Relaxed structures from a DFT study of the aqueous cleavage of the Y-O bond of YCl2(H2O)-OY(OH)2(H2O) (a cluster model of Y2O3) by water; 3 further explicit waters, hydrolysis

They can include metastable forms and fragments. Learned potentials proposed many of the starting structures.

The reactants' complex (2 Cl, 14 H, 9 O and 2 Y atoms, singlet), relaxed in B3LYP-D4 in a continuum of water:
27
pbc="F F F"
O 0.975 -1.228 -1.764
Y 1.985 0.426 -0.438
O 1.191 1.813 -2.141
O 2.199 -1.44 1.011
O 0.285 1.132 0.766
Y -1.88 0.836 0.078
O -1.301 1.915 -1.758
Cl -4.384 0.219 -0.658
Cl -2.662 2.97 1.514
O -1.303 -1.245 -0.636
O -0.29 -2.255 1.537
O -2.084 -0.302 2.236
O 3.829 1.344 0.003
H 0.903 -1.045 -2.713
H 1.553 2.71 -2.202
H 2.705 -1.32 1.829
H 1.311 -1.817 1.278
H 0.4 1.179 1.726
H -1.834 1.941 -2.564
H -1.994 -1.776 -1.057
H 0.008 -1.295 -1.401
H -0.706 -1.99 0.649
H -0.471 -3.2 1.656
H -1.917 0.211 3.041
H -1.443 -1.053 2.244
H 4.774 1.363 -0.188
H 0.153 1.906 -2.049

The products' complex (2 Cl, 14 H, 9 O and 2 Y atoms, singlet), relaxed in B3LYP-D4 in a continuum of water:
27
pbc="F F F"
O -1.425 -2.052 -1.07
Y -0.827 -1.903 1.256
O -1.474 -3.553 2.441
O 0.518 -0.631 2.471
O 1.236 -2.313 0.094
Y 0.786 1.293 -1.373
O -1.361 1.357 -0.469
Cl 3.347 1.525 -2.012
Cl -0.186 2.264 -3.627
O 0.688 -0.818 -1.993
O 1.47 1.045 0.838
O 0.852 3.645 -0.731
O -2.355 -0.308 1.17
H -2.264 -1.624 -1.298
H -2.199 -3.655 3.07
H 1.083 0.371 1.54
H 0.166 -0.185 3.254
H 2.031 -2.039 0.576
H -1.791 0.698 0.211
H 1.039 -1.127 -2.84
H 1.204 -1.754 -0.745
H 2.4 1.187 1.065
H -0.704 -1.56 -1.579
H 1.354 3.862 0.071
H 1.08 4.335 -1.375
H -2.584 0.146 1.994
H -2.084 1.795 -0.94

A reactant or product on its own (2 Cl, 3 H, 2 O and 1 Y atoms, singlet), relaxed in B3LYP-D4 in a continuum of water:
8
pbc="F F F"
O -1.421 1.163 -0.471
Y 0.461 -0.196 -0.212
O 0.078 -1.647 1.195
Cl 1.521 -1.312 -2.282
Cl 2.462 1.175 0.655
H -2.105 1.183 0.22
H 0.324 -2.446 1.675
H -1.32 2.079 -0.78
